Relaxed structures from a DFT study of these cases:
- the reaction Ga(SCH3)* + F* + CH3SH(g) → Ga(SCH3)2* + HF(g) at a top Ga atom (originally bonded to 3 F and 2 O) on fluorinated β-Ga2O3(010), with 11.6 F per nm²
- the reaction Ga(SCH3)2* + F* → Ga vacancy + GaF(SCH3)2(g) at a top Ga atom (originally bonded to 3 F and 2 O) on fluorinated β-Ga2O3(010), with 11.6 F per nm²
- the reaction Ga* + 3 F* → Ga vacancy + GaF3(g) at a top Ga atom (originally bonded to 3 F and 2 O) on fluorinated β-Ga2O3(010), with 11.6 F per nm²
- the reaction Ga* + 3 F* + 2 CH3SH(g) → Ga vacancy + GaF(SCH3)2(g) + 2 HF(g) at a top Ga atom (originally bonded to 3 F and 2 O) on fluorinated β-Ga2O3(010), with 11.6 F per nm²
- the vacancy left by removing a top Ga atom (originally bonded to 3 F and 2 O) and 3 F on fluorinated β-Ga2O3(010), with 11.6 F per nm²
- a top Ga atom (originally bonded to 3 F and 2 O) carrying 1 SCH3 (the surface has 1 F fewer) on fluorinated β-Ga2O3(010), with 11.6 F per nm²
- a top Ga atom (originally bonded to 3 F and 2 O) carrying 2 SCH3 (the surface has 2 F fewer) on fluorinated β-Ga2O3(010), with 11.6 F per nm²

They can include metastable forms and reference structures, such as a clean host or a free molecule. Learned potentials proposed many of the starting structures, and made any amorphous part.

A slab (2 C, 30 F, 48 Ga, 6 H, 56 O and 2 S atoms), relaxed in r2SCAN+rVV10 with the first 48 atoms held:
144
Lattice="11.595 0 0 -2.9132 11.8541 0 0 0 30" pbc="T T F"
F 0.421 1.846 6.002
F 6.207 1.847 6.006
F 2.45 10.017 6.001
F 8.243 10.016 6
F 1.438 5.93 6.186
F 7.235 5.929 6.186
F 4.337 5.929 6.371
F 10.134 5.93 6.371
Ga 0.072 5.023 7.224
Ga 5.868 5.022 7.224
Ga 2.802 6.839 7.224
Ga 8.6 6.838 7.224
F 1.545 0.019 7.572
F 7.342 0.02 7.572
Ga 1.18 1.976 7.566
Ga 6.975 1.976 7.567
O 1.456 3.825 7.609
F 4.438 3.794 7.647
O 7.253 3.825 7.608
F 10.237 3.793 7.646
O 1.418 8.035 7.608
O 7.216 8.034 7.609
F -1.565 8.067 7.646
F 4.232 8.066 7.645
Ga 1.692 9.885 7.566
Ga 7.489 9.884 7.566
F 1.327 11.842 7.574
F 7.126 11.844 7.573
O 0.003 5.939 8.832
O 2.871 5.923 8.832
O 5.801 5.938 8.832
O 8.669 5.922 8.832
O 2.711 2.022 8.922
O 8.508 2.022 8.923
Ga 2.882 4.02 8.894
Ga 8.68 4.019 8.893
Ga -0.009 7.841 8.893
Ga 5.79 7.84 8.894
O 0.161 9.838 8.921
O 5.959 9.839 8.92
Ga 4.268 1.071 9.055
Ga 10.066 1.071 9.054
O 0.104 1.823 9.086
O 5.9 1.823 9.087
O 2.77 10.037 9.085
O 8.567 10.038 9.085
Ga -1.396 10.79 9.053
Ga 4.402 10.79 9.053
Ga 5.764 4.846 10.316
Ga -0.033 4.851 10.32
Ga 2.908 7.006 10.33
Ga 8.711 7.015 10.32
O 4.156 3.976 10.377
O 9.956 3.974 10.374
O -1.28 7.898 10.379
O 4.512 7.891 10.377
Ga 1.356 1.857 10.544
O 7.335 3.846 10.472
O 1.54 3.856 10.463
O 1.343 8.019 10.475
O 7.13 8.005 10.466
O 10.065 0.049 10.58
O 4.265 0.073 10.607
Ga 7.133 1.85 10.563
Ga 1.538 10.016 10.569
Ga 7.328 9.993 10.558
O -1.397 11.795 10.583
O 4.415 11.791 10.594
Ga 2.982 4.073 11.898
Ga 8.788 4.078 11.891
O 0.069 5.884 11.855
O 5.862 5.867 11.86
O 2.823 5.992 11.881
O 8.614 5.995 11.862
Ga -0.096 7.795 11.895
Ga 5.684 7.779 11.89
O 0.156 1.981 12.046
O 2.791 2.082 11.954
O 8.596 2.082 11.974
O 0.096 9.778 11.995
O 5.885 9.765 11.995
Ga 10.16 1.073 12.114
O 5.977 1.942 12.087
O 2.698 9.932 12.094
O 8.504 9.862 12.069
Ga -1.491 10.753 12.108
Ga 4.318 10.779 12.148
Ga 4.36 1.071 12.188
O 4.235 4.084 13.383
O 10.031 4.132 13.372
Ga 5.868 4.834 13.372
Ga 0.072 4.874 13.386
Ga 2.825 6.987 13.425
Ga 8.632 6.999 13.395
O -1.328 7.747 13.389
O 4.458 7.739 13.383
Ga 1.418 1.9 13.494
Ga 7.274 1.889 13.55
O 1.633 3.937 13.502
O 7.438 3.916 13.513
O 7.067 7.939 13.538
O 1.279 7.952 13.552
Ga 7.241 9.944 13.559
Ga 1.448 10.006 13.591
O -1.481 11.847 13.577
O 7.24 11.843 13.602
O 4.337 0.052 13.729
O 4.398 11.841 13.653
O 2.79 2.069 14.742
F 5.804 2.129 14.796
O 8.703 2.102 14.826
F -0.102 2.183 14.785
F 2.995 9.713 14.785
F 8.791 9.708 14.814
Ga 3.149 3.908 14.897
Ga 8.943 3.953 14.874
F 0.114 5.93 14.883
F 2.864 5.896 14.927
F 5.89 5.91 14.865
F 8.595 5.932 14.884
Ga -0.223 7.912 14.883
Ga 5.561 7.892 14.874
O 5.835 9.734 14.875
O 0.017 9.771 14.858
Ga 10.114 0.927 15.204
Ga -1.384 10.969 15.2
Ga 4.496 10.952 15.288
Ga 4.207 1.042 15.394
F 0.035 0.029 16.055
F 2.725 0.031 16.33
F 6.011 11.85 16.296
F 9.512 4.111 16.518
F 4.878 7.688 16.482
F -0.779 7.762 16.533
S 5.88 0.055 16.794
H 6.203 4.021 16.75
H 1.617 9.884 16.843
S 3.877 3.357 16.952
H 5.165 5.375 17.284
C 5.366 4.31 17.381
C 2.177 10.459 17.572
H 2.96 9.855 18.024
H 1.508 10.845 18.338
H 5.595 4.069 18.417

A slab (2 C, 30 F, 48 Ga, 6 H, 56 O and 2 S atoms), relaxed in r2SCAN+rVV10 with the first 48 atoms held:
144
Lattice="11.595 0 0 -2.9132 11.8541 0 0 0 30" pbc="T T F"
F 0.421 1.846 6.002
F 6.207 1.847 6.006
F 2.45 10.017 6.001
F 8.243 10.016 6
F 1.438 5.93 6.186
F 7.235 5.929 6.186
F 4.337 5.929 6.371
F 10.134 5.93 6.371
Ga 0.072 5.023 7.224
Ga 5.868 5.022 7.224
Ga 2.802 6.839 7.224
Ga 8.6 6.838 7.224
F 1.545 0.019 7.572
F 7.342 0.02 7.572
Ga 1.18 1.976 7.566
Ga 6.975 1.976 7.567
O 1.456 3.825 7.609
F 4.438 3.794 7.647
O 7.253 3.825 7.608
F 10.237 3.793 7.646
O 1.418 8.035 7.608
O 7.216 8.034 7.609
F -1.565 8.067 7.646
F 4.232 8.066 7.645
Ga 1.692 9.885 7.566
Ga 7.489 9.884 7.566
F 1.327 11.842 7.574
F 7.126 11.844 7.573
O 0.003 5.939 8.832
O 2.871 5.923 8.832
O 5.801 5.938 8.832
O 8.669 5.922 8.832
O 2.711 2.022 8.922
O 8.508 2.022 8.923
Ga 2.882 4.02 8.894
Ga 8.68 4.019 8.893
Ga -0.009 7.841 8.893
Ga 5.79 7.84 8.894
O 0.161 9.838 8.921
O 5.959 9.839 8.92
Ga 4.268 1.071 9.055
Ga 10.066 1.071 9.054
O 0.104 1.823 9.086
O 5.9 1.823 9.087
O 2.77 10.037 9.085
O 8.567 10.038 9.085
Ga -1.396 10.79 9.053
Ga 4.402 10.79 9.053
Ga 5.762 4.848 10.321
Ga -0.034 4.85 10.323
Ga 2.907 7.011 10.323
Ga 8.708 7.01 10.322
O 4.158 3.968 10.377
O 9.955 3.971 10.374
O -1.283 7.891 10.377
O 4.513 7.889 10.373
O 1.54 3.849 10.47
O 7.333 3.848 10.471
O 1.337 8.014 10.47
O 7.133 8.009 10.466
O 4.263 0.071 10.601
O 10.062 0.055 10.579
Ga 1.346 1.856 10.556
Ga 7.135 1.854 10.566
Ga 1.531 10.012 10.56
Ga 7.329 10 10.558
O -1.394 11.796 10.59
O 4.41 11.798 10.59
Ga 2.987 4.073 11.894
Ga 8.78 4.075 11.889
O 0.064 5.873 11.864
O 5.86 5.87 11.863
O 2.814 5.987 11.866
O 8.612 5.991 11.866
Ga -0.106 7.788 11.893
Ga 5.689 7.782 11.887
O 2.789 2.08 11.985
O 8.583 2.091 11.98
O 0.086 9.779 11.986
O 5.881 9.771 11.982
Ga 10.155 1.088 12.109
O 0.17 1.964 12.069
O 5.967 1.952 12.091
O 2.702 9.915 12.069
O 8.505 9.882 12.075
Ga -1.489 10.773 12.134
Ga 4.312 10.783 12.141
Ga 4.359 1.074 12.168
O 4.228 4.104 13.384
O 10.018 4.118 13.367
Ga 0.059 4.861 13.396
Ga 5.853 4.871 13.401
Ga 2.817 7.001 13.397
Ga 8.624 7.002 13.397
O 4.454 7.739 13.365
O -1.342 7.761 13.384
Ga 1.446 1.891 13.542
O 1.617 3.911 13.524
O 7.405 3.919 13.535
O 1.259 7.947 13.521
O 7.058 7.937 13.522
Ga 7.229 9.951 13.543
O 10.117 0.001 13.587
Ga 7.227 1.903 13.571
Ga 1.442 9.965 13.559
O -1.484 11.841 13.636
O 4.373 11.852 13.641
O 4.321 0.009 13.676
F 2.994 9.698 14.737
O 2.863 2.087 14.827
F 5.709 2.081 14.844
O 8.65 2.123 14.842
F -0.096 2.171 14.79
F 8.775 9.682 14.817
Ga 3.12 3.942 14.874
Ga 8.932 3.966 14.877
F 0.092 5.943 14.875
F 2.801 5.918 14.879
F 5.874 5.941 14.901
F 8.584 5.927 14.888
Ga -0.235 7.925 14.88
Ga 5.533 7.897 14.876
O 5.845 9.734 14.85
O 0.039 9.784 14.868
Ga 10.045 0.942 15.187
Ga 4.202 0.864 15.348
Ga -1.455 10.923 15.262
Ga 4.508 10.939 15.265
F 11.419 0.011 16.054
F 8.857 0.005 16.285
F 9.693 4.088 16.448
F 4.755 7.809 16.446
F 3.706 4.051 16.521
F -0.865 7.782 16.504
H 1.272 1.984 16.793
S 3.044 11.835 16.784
H 1.726 9.785 16.923
S -0.297 11.822 17.001
C 1.756 1.454 17.604
C 2.442 10.293 17.563
H 3.303 9.648 17.734
H 2.504 2.092 18.071
H 1.023 1.123 18.336
H 1.982 10.565 18.508

A slab (2 C, 30 F, 48 Ga, 6 H, 56 O and 2 S atoms), relaxed in r2SCAN+rVV10 with the first 48 atoms held:
144
Lattice="11.595 0 0 -2.9132 11.8541 0 0 0 30" pbc="T T F"
F 0.421 1.846 6.002
F 6.207 1.847 6.006
F 2.45 10.017 6.001
F 8.243 10.016 6
F 1.438 5.93 6.186
F 7.235 5.929 6.186
F 4.337 5.929 6.371
F 10.134 5.93 6.371
Ga 0.072 5.023 7.224
Ga 5.868 5.022 7.224
Ga 2.802 6.839 7.224
Ga 8.6 6.838 7.224
F 1.545 0.019 7.572
F 7.342 0.02 7.572
Ga 1.18 1.976 7.566
Ga 6.975 1.976 7.567
O 1.456 3.825 7.609
F 4.438 3.794 7.647
O 7.253 3.825 7.608
F 10.237 3.793 7.646
O 1.418 8.035 7.608
O 7.216 8.034 7.609
F -1.565 8.067 7.646
F 4.232 8.066 7.645
Ga 1.692 9.885 7.566
Ga 7.489 9.884 7.566
F 1.327 11.842 7.574
F 7.126 11.844 7.573
O 0.003 5.939 8.832
O 2.871 5.923 8.832
O 5.801 5.938 8.832
O 8.669 5.922 8.832
O 2.711 2.022 8.922
O 8.508 2.022 8.923
Ga 2.882 4.02 8.894
Ga 8.68 4.019 8.893
Ga -0.009 7.841 8.893
Ga 5.79 7.84 8.894
O 0.161 9.838 8.921
O 5.959 9.839 8.92
Ga 4.268 1.071 9.055
Ga 10.066 1.071 9.054
O 0.104 1.823 9.086
O 5.9 1.823 9.087
O 2.77 10.037 9.085
O 8.567 10.038 9.085
Ga -1.396 10.79 9.053
Ga 4.402 10.79 9.053
Ga 5.764 4.845 10.315
Ga -0.033 4.851 10.32
Ga 2.908 7.006 10.33
Ga 8.711 7.015 10.319
O 4.156 3.976 10.377
O 9.956 3.974 10.374
O -1.28 7.899 10.379
O 4.512 7.891 10.377
Ga 1.357 1.857 10.544
O 7.335 3.846 10.472
O 1.54 3.856 10.463
O 1.343 8.019 10.475
O 7.13 8.005 10.466
O 10.065 0.049 10.58
O 4.265 0.073 10.608
Ga 7.133 1.85 10.563
Ga 1.538 10.017 10.569
Ga 7.328 9.993 10.558
O -1.397 11.795 10.583
O 4.415 11.791 10.594
Ga 2.981 4.073 11.898
Ga 8.789 4.078 11.891
O 0.069 5.885 11.854
O 5.861 5.867 11.859
O 2.824 5.992 11.881
O 8.614 5.995 11.861
Ga -0.096 7.796 11.895
Ga 5.684 7.779 11.89
O 0.155 1.981 12.045
O 2.791 2.082 11.954
O 8.597 2.082 11.973
O 0.096 9.778 11.996
O 5.885 9.764 11.995
Ga 10.16 1.073 12.113
O 5.978 1.941 12.087
O 2.697 9.933 12.095
O 8.504 9.861 12.069
Ga -1.491 10.752 12.108
Ga 4.319 10.779 12.148
Ga 4.359 1.071 12.189
O 4.236 4.082 13.383
O 10.031 4.133 13.373
Ga 5.868 4.833 13.371
Ga 0.072 4.874 13.385
Ga 2.824 6.986 13.426
Ga 8.633 6.999 13.395
O -1.328 7.747 13.388
O 4.458 7.738 13.385
Ga 1.417 1.901 13.493
Ga 7.275 1.888 13.549
O 1.632 3.938 13.499
O 7.439 3.915 13.513
O 7.068 7.939 13.537
O 1.28 7.952 13.553
Ga 7.241 9.943 13.559
Ga 1.448 10.008 13.593
O -1.482 11.847 13.577
O 7.24 11.843 13.602
O 4.338 0.055 13.733
O 4.398 11.841 13.653
O 2.787 2.07 14.742
F 5.807 2.129 14.796
O 8.704 2.102 14.825
F -0.103 2.185 14.783
F 2.994 9.711 14.786
F 8.791 9.71 14.815
Ga 3.151 3.906 14.896
Ga 8.941 3.953 14.874
F 0.115 5.93 14.883
F 2.864 5.893 14.928
F 5.89 5.909 14.864
F 8.595 5.934 14.884
Ga -0.222 7.912 14.883
Ga 5.562 7.891 14.875
O 5.835 9.733 14.875
O 0.017 9.771 14.859
Ga 10.114 0.926 15.203
Ga -1.384 10.97 15.2
Ga 4.496 10.951 15.288
Ga 4.207 1.048 15.4
F 0.034 0.031 16.056
F 2.726 0.031 16.331
F 6.01 11.849 16.295
F 9.499 4.111 16.522
F 4.881 7.685 16.483
F -0.779 7.761 16.532
H 6.222 3.97 16.733
S 5.88 0.051 16.796
H 1.575 9.909 16.846
S 3.888 3.344 16.948
H 5.208 5.342 17.271
C 5.393 4.275 17.367
C 2.17 10.457 17.569
H 2.951 9.824 17.985
H 5.626 4.032 18.402
H 1.534 10.841 18.363

A slab (2 C, 30 F, 48 Ga, 6 H, 56 O and 2 S atoms), relaxed in r2SCAN+rVV10 with the first 48 atoms held:
144
Lattice="11.595 0 0 -2.9132 11.8541 0 0 0 30" pbc="T T F"
F 0.421 1.846 6.002
F 6.207 1.847 6.006
F 2.45 10.017 6.001
F 8.243 10.016 6
F 1.438 5.93 6.186
F 7.235 5.929 6.186
F 4.337 5.929 6.371
F 10.134 5.93 6.371
Ga 0.072 5.023 7.224
Ga 5.868 5.022 7.224
Ga 2.802 6.839 7.224
Ga 8.6 6.838 7.224
F 1.545 0.019 7.572
F 7.342 0.02 7.572
Ga 1.18 1.976 7.566
Ga 6.975 1.976 7.567
O 1.456 3.825 7.609
F 4.438 3.794 7.647
O 7.253 3.825 7.608
F 10.237 3.793 7.646
O 1.418 8.035 7.608
O 7.216 8.034 7.609
F -1.565 8.067 7.646
F 4.232 8.066 7.645
Ga 1.692 9.885 7.566
Ga 7.489 9.884 7.566
F 1.327 11.842 7.574
F 7.126 11.844 7.573
O 0.003 5.939 8.832
O 2.871 5.923 8.832
O 5.801 5.938 8.832
O 8.669 5.922 8.832
O 2.711 2.022 8.922
O 8.508 2.022 8.923
Ga 2.882 4.02 8.894
Ga 8.68 4.019 8.893
Ga -0.009 7.841 8.893
Ga 5.79 7.84 8.894
O 0.161 9.838 8.921
O 5.959 9.839 8.92
Ga 4.268 1.071 9.055
Ga 10.066 1.071 9.054
O 0.104 1.823 9.086
O 5.9 1.823 9.087
O 2.77 10.037 9.085
O 8.567 10.038 9.085
Ga -1.396 10.79 9.053
Ga 4.402 10.79 9.053
Ga -0.04 4.843 10.314
Ga 5.757 4.848 10.324
Ga 2.91 7.013 10.319
Ga 8.715 7.021 10.309
O 4.153 3.961 10.384
O 9.95 3.964 10.376
O -1.282 7.911 10.367
O 4.519 7.886 10.376
O 1.535 3.848 10.466
O 7.324 3.836 10.472
O 1.345 8.025 10.464
O 7.132 8.005 10.464
O 10.059 0.048 10.577
O 4.268 0.081 10.606
Ga 1.347 1.855 10.552
Ga 7.125 1.853 10.584
Ga 1.534 10.02 10.559
Ga 7.33 9.994 10.559
O -1.395 11.798 10.589
O 4.403 11.797 10.598
O 0.067 5.898 11.831
O 8.612 5.991 11.837
Ga 2.972 4.078 11.901
Ga 8.771 4.075 11.89
O 5.844 5.843 11.883
O 2.824 5.993 11.861
Ga -0.097 7.808 11.879
Ga 5.697 7.765 11.889
O 2.775 2.079 11.991
O 8.581 2.072 11.987
O 0.095 9.795 11.975
O 5.89 9.767 11.986
Ga 10.145 1.066 12.114
O 0.147 1.962 12.053
O 2.699 9.94 12.077
O 8.514 9.871 12.07
Ga -1.486 10.773 12.133
Ga 4.35 1.083 12.17
O 5.974 1.943 12.153
Ga 4.324 10.781 12.153
O 4.191 4.068 13.416
O 10.032 4.157 13.362
Ga 5.839 4.809 13.409
Ga 0.06 4.916 13.371
Ga 2.827 7.026 13.382
Ga 8.629 6.992 13.368
O -1.338 7.75 13.359
O 4.468 7.753 13.366
Ga 1.377 1.908 13.527
O 1.595 3.947 13.485
O 7.452 3.939 13.493
O 1.258 7.949 13.5
O 7.066 7.922 13.504
Ga 7.244 9.929 13.544
Ga 7.294 1.867 13.613
Ga 1.455 9.985 13.565
O -1.477 11.847 13.632
O 7.233 11.831 13.595
O 4.326 0.052 13.711
O 4.395 11.815 13.68
F 2.979 9.684 14.736
O 8.763 2.131 14.802
F -0.121 2.193 14.789
F 8.79 9.688 14.826
O 0.016 9.766 14.803
O 2.673 2.111 14.865
Ga 3.026 3.965 14.9
Ga 8.948 3.989 14.858
F 0.081 5.95 14.89
F 5.897 5.907 14.887
F 2.796 5.952 14.858
F 8.613 5.959 14.878
Ga -0.24 7.916 14.856
Ga 5.562 7.857 14.874
O 5.889 9.693 14.877
Ga 10.098 0.911 15.2
Ga -1.416 10.922 15.25
Ga 4.047 0.955 15.335
Ga 4.534 10.859 15.293
S 5.749 2.43 15.471
F 11.53 0.031 16.07
F 8.859 0.01 16.272
F 4.802 7.735 16.443
F 9.369 4.132 16.55
F -0.88 7.824 16.486
F 3.364 11.414 16.506
F 3.349 4.132 16.609
H 1.464 9.954 16.892
S -0.092 11.823 16.992
C 6.491 2.459 17.13
H 7.309 3.178 17.108
H 6.851 1.471 17.393
C 0.8 10.366 17.641
H 5.71 2.81 17.802
H 0.056 9.632 17.939
H 1.37 10.721 18.496

A molecule (2 C, 1 F, 1 Ga, 6 H and 2 S atoms), relaxed in r2SCAN+rVV10:
12
pbc="F F F"
Ga -0.279 0.3 0.372
F 0.61 -0.658 -0.806
S -2.348 0.654 -0.135
C -2.404 -0.168 -1.771
H -1.911 -1.135 -1.742
H -1.944 0.459 -2.528
H -3.459 -0.304 -2.002
S 0.882 0.904 2.092
C 2.472 0.098 1.676
H 3.16 0.372 2.473
H 2.856 0.458 0.726
H 2.364 -0.982 1.645

A molecule (2 C, 1 F, 1 Ga, 6 H and 2 S atoms), relaxed in r2SCAN+rVV10:
12
pbc="F F F"
Ga -1.785 0.511 0.447
F -3.418 0.978 0.858
S -0.609 2.201 -0.231
C 1.079 1.533 -0.43
H 1.694 2.379 -0.728
H 1.463 1.136 0.506
H 1.122 0.778 -1.21
S -1.453 -1.61 0.751
C 0.229 -1.907 0.102
H 0.398 -2.976 0.21
H 0.3 -1.647 -0.951
H 0.981 -1.374 0.677
